Relaxed structures: Fm-3m YN(100) on R-3m RbLaO2(10-14)

5 cells of YN(100) on 2 of RbLaO2(10-14), with [031] along [1-210]; the film is strained by +0.8% and −3.6% in the plane and +0.8% along its normal. The learned potential PET-MAD placed the film on the substrate, for up to three pairs of terminations. DFT then relaxed up to 6 Å on each side of the interface, with the rest of the substrate held and the rest of the film rigid, and the same atoms of each slab alone.

The interface (14 La, 50 N, 28 O, 14 Rb and 50 Y atoms), relaxed in r2SCAN+rVV10:
156
Lattice="7.4447 0 0 0 7.7844 0 0 0 56" pbc="T T F"
Rb 0.004 4.903 7.264
Rb 3.726 4.903 7.264
O 1.86 7.276 7.466
O 5.582 7.276 7.466
La 3.721 0.943 7.582
La 7.443 0.943 7.582
O 1.861 2.611 7.764
O 5.583 2.611 7.764
O 0.003 1.218 9.906
O 3.725 1.218 9.906
La 1.858 2.841 10.133
La 5.581 2.841 10.133
Rb 1.865 6.656 10.2
Rb 5.587 6.656 10.2
O 0 4.396 10.411
O 3.722 4.396 10.411
O 1.861 2.97 12.624
O 5.583 2.97 12.624
Rb 0 0.664 12.862
Rb 3.722 0.664 12.862
La 0 4.557 12.862
La 3.722 4.557 12.862
O 1.861 6.144 13.1
O 5.583 6.144 13.1
O 0 4.75 15.311
O 3.722 4.75 15.311
Rb 1.861 2.445 15.549
Rb 5.583 2.445 15.549
La 1.861 6.337 15.549
La 5.583 6.337 15.549
O 0 0.139 15.787
O 3.722 0.139 15.787
O 1.861 6.53 17.999
O 5.583 6.53 17.999
La 0 0.332 18.237
La 3.722 0.332 18.237
Rb 0 4.224 18.237
Rb 3.722 4.224 18.237
O 1.861 1.919 18.475
O 5.583 1.919 18.475
O 3.733 0.523 20.692
O 7.439 0.515 20.692
La 1.87 2.127 20.931
La 5.585 2.111 20.928
Rb 1.879 6.001 20.909
Rb 5.537 6.018 20.992
O 3.76 3.69 21.207
O 0.002 3.815 21.222
O 1.827 2.252 23.23
O 5.725 2.316 23.343
La 0.015 3.962 23.575
Rb 7.273 0.138 23.666
La 3.778 3.679 23.715
Rb 3.443 7.545 23.654
O 5.384 5.461 24.005
O 1.931 5.084 24.159
Y 5.032 5.883 26.337
N 4.159 3.548 26.501
Y 1.946 4.454 26.552
N 5.698 0.42 26.671
Y 3.433 1.234 26.748
N 1.175 1.989 26.712
Y 6.412 2.727 26.711
N 7.172 5.074 26.701
N 2.736 6.752 26.734
Y 0.506 7.477 26.791
N 3.459 1.258 29.049
N 6.415 2.782 29.041
Y 5.675 0.413 29.084
Y 1.225 2.048 29.093
Y 4.194 3.614 29.061
N 1.978 4.359 29.071
Y 7.16 5.118 29.062
N 4.952 5.883 29.136
Y 2.748 6.648 29.069
N 0.475 7.459 29.069
N 5.689 0.455 31.541
Y 3.456 1.234 31.541
N 1.222 2.012 31.541
Y 6.433 2.791 31.541
N 4.2 3.569 31.541
Y 1.967 4.348 31.541
N 7.178 5.126 31.541
Y 4.944 5.904 31.541
N 2.711 6.683 31.541
Y 0.478 7.461 31.541
Y 5.689 0.455 34.004
N 3.456 1.234 34.004
Y 1.222 2.012 34.004
N 6.433 2.791 34.004
Y 4.2 3.569 34.004
N 1.967 4.348 34.004
Y 7.178 5.126 34.004
N 4.944 5.904 34.004
Y 2.711 6.683 34.004
N 0.478 7.461 34.004
N 5.689 0.455 36.468
Y 3.456 1.234 36.468
N 1.222 2.012 36.468
Y 6.433 2.791 36.468
N 4.2 3.569 36.468
Y 1.967 4.348 36.468
N 7.178 5.126 36.468
Y 4.944 5.904 36.468
N 2.711 6.683 36.468
Y 0.478 7.461 36.468
Y 5.689 0.455 38.931
N 3.456 1.234 38.931
Y 1.222 2.012 38.931
N 6.433 2.791 38.931
Y 4.2 3.569 38.931
N 1.967 4.348 38.931
Y 7.178 5.126 38.931
N 4.944 5.904 38.931
Y 2.711 6.683 38.931
N 0.478 7.461 38.931
N 5.689 0.455 41.394
Y 3.456 1.234 41.394
N 1.222 2.012 41.394
Y 6.433 2.791 41.394
N 4.2 3.569 41.394
Y 1.967 4.348 41.394
N 7.178 5.126 41.394
Y 4.944 5.904 41.394
N 2.711 6.683 41.394
Y 0.478 7.461 41.394
Y 5.689 0.455 43.858
N 3.456 1.234 43.858
Y 1.222 2.012 43.858
N 6.433 2.791 43.858
Y 4.2 3.569 43.858
N 1.967 4.348 43.858
Y 7.178 5.126 43.858
N 4.944 5.904 43.858
Y 2.711 6.683 43.858
N 0.478 7.461 43.858
N 5.687 0.453 46.342
Y 3.457 1.234 46.325
N 1.22 2.009 46.342
Y 6.435 2.791 46.325
N 4.198 3.566 46.342
Y 1.968 4.348 46.325
N 7.176 5.123 46.342
Y 4.946 5.905 46.325
N 2.709 6.68 46.342
Y 0.479 7.462 46.325
Y 5.689 0.451 48.73
N 3.454 1.229 48.683
Y 1.222 2.008 48.73
N 6.432 2.786 48.683
Y 4.2 3.565 48.73
N 1.965 4.343 48.683
Y 7.177 5.122 48.73
N 4.943 5.9 48.683
Y 2.711 6.679 48.73
N 0.476 7.457 48.683

The strained slab of Fm-3m YN(100) alone (50 N and 50 Y atoms), relaxed in r2SCAN+rVV10:
100
Lattice="7.4447 0 0 0 7.7844 0 0 0 35.84" pbc="T T F"
N 5.692 0.451 6.936
Y 3.461 1.23 6.889
N 1.225 2.007 6.936
Y 6.438 2.787 6.888
N 4.204 3.565 6.936
Y 1.972 4.345 6.887
N 7.181 5.121 6.935
Y 4.949 5.9 6.889
N 2.714 6.677 6.935
Y 0.482 7.459 6.888
Y 5.693 0.452 9.294
N 3.46 1.235 9.277
Y 1.227 2.009 9.294
N 6.438 2.792 9.277
Y 4.205 3.566 9.294
N 1.971 4.349 9.277
Y 7.183 5.123 9.293
N 4.949 5.905 9.275
Y 2.715 6.679 9.294
N 0.483 7.462 9.277
N 5.694 0.456 11.763
Y 3.461 1.234 11.763
N 1.227 2.012 11.763
Y 6.439 2.791 11.763
N 4.205 3.569 11.763
Y 1.972 4.348 11.763
N 7.183 5.126 11.763
Y 4.95 5.904 11.763
N 2.716 6.683 11.763
Y 0.483 7.461 11.763
Y 5.694 0.456 14.227
N 3.461 1.234 14.227
Y 1.227 2.012 14.227
N 6.439 2.791 14.227
Y 4.205 3.569 14.227
N 1.972 4.348 14.227
Y 7.183 5.126 14.227
N 4.95 5.904 14.227
Y 2.716 6.683 14.227
N 0.483 7.461 14.227
N 5.694 0.456 16.69
Y 3.461 1.234 16.69
N 1.227 2.012 16.69
Y 6.439 2.791 16.69
N 4.205 3.569 16.69
Y 1.972 4.348 16.69
N 7.183 5.126 16.69
Y 4.95 5.904 16.69
N 2.716 6.683 16.69
Y 0.483 7.461 16.69
Y 5.694 0.456 19.154
N 3.461 1.234 19.154
Y 1.227 2.012 19.154
N 6.439 2.791 19.154
Y 4.205 3.569 19.154
N 1.972 4.348 19.154
Y 7.183 5.126 19.154
N 4.95 5.904 19.154
Y 2.716 6.683 19.154
N 0.483 7.461 19.154
N 5.694 0.456 21.617
Y 3.461 1.234 21.617
N 1.227 2.012 21.617
Y 6.439 2.791 21.617
N 4.205 3.569 21.617
Y 1.972 4.348 21.617
N 7.183 5.126 21.617
Y 4.95 5.904 21.617
N 2.716 6.683 21.617
Y 0.483 7.461 21.617
Y 5.694 0.456 24.081
N 3.461 1.234 24.081
Y 1.227 2.012 24.081
N 6.439 2.791 24.081
Y 4.205 3.569 24.081
N 1.972 4.348 24.081
Y 7.183 5.126 24.081
N 4.95 5.904 24.081
Y 2.716 6.683 24.081
N 0.483 7.461 24.081
Y 3.462 1.234 26.548
Y 6.44 2.791 26.548
Y 1.973 4.348 26.548
Y 4.951 5.905 26.548
Y 0.484 7.462 26.548
N 5.692 0.453 26.564
N 1.226 2.01 26.564
N 4.204 3.566 26.564
N 7.181 5.123 26.564
N 2.715 6.68 26.564
N 3.459 1.229 28.906
N 6.437 2.786 28.906
N 1.97 4.343 28.906
N 4.948 5.9 28.906
N 0.481 7.457 28.906
Y 5.694 0.451 28.953
Y 1.227 2.008 28.953
Y 4.205 3.565 28.953
Y 7.183 5.122 28.953
Y 2.716 6.679 28.953
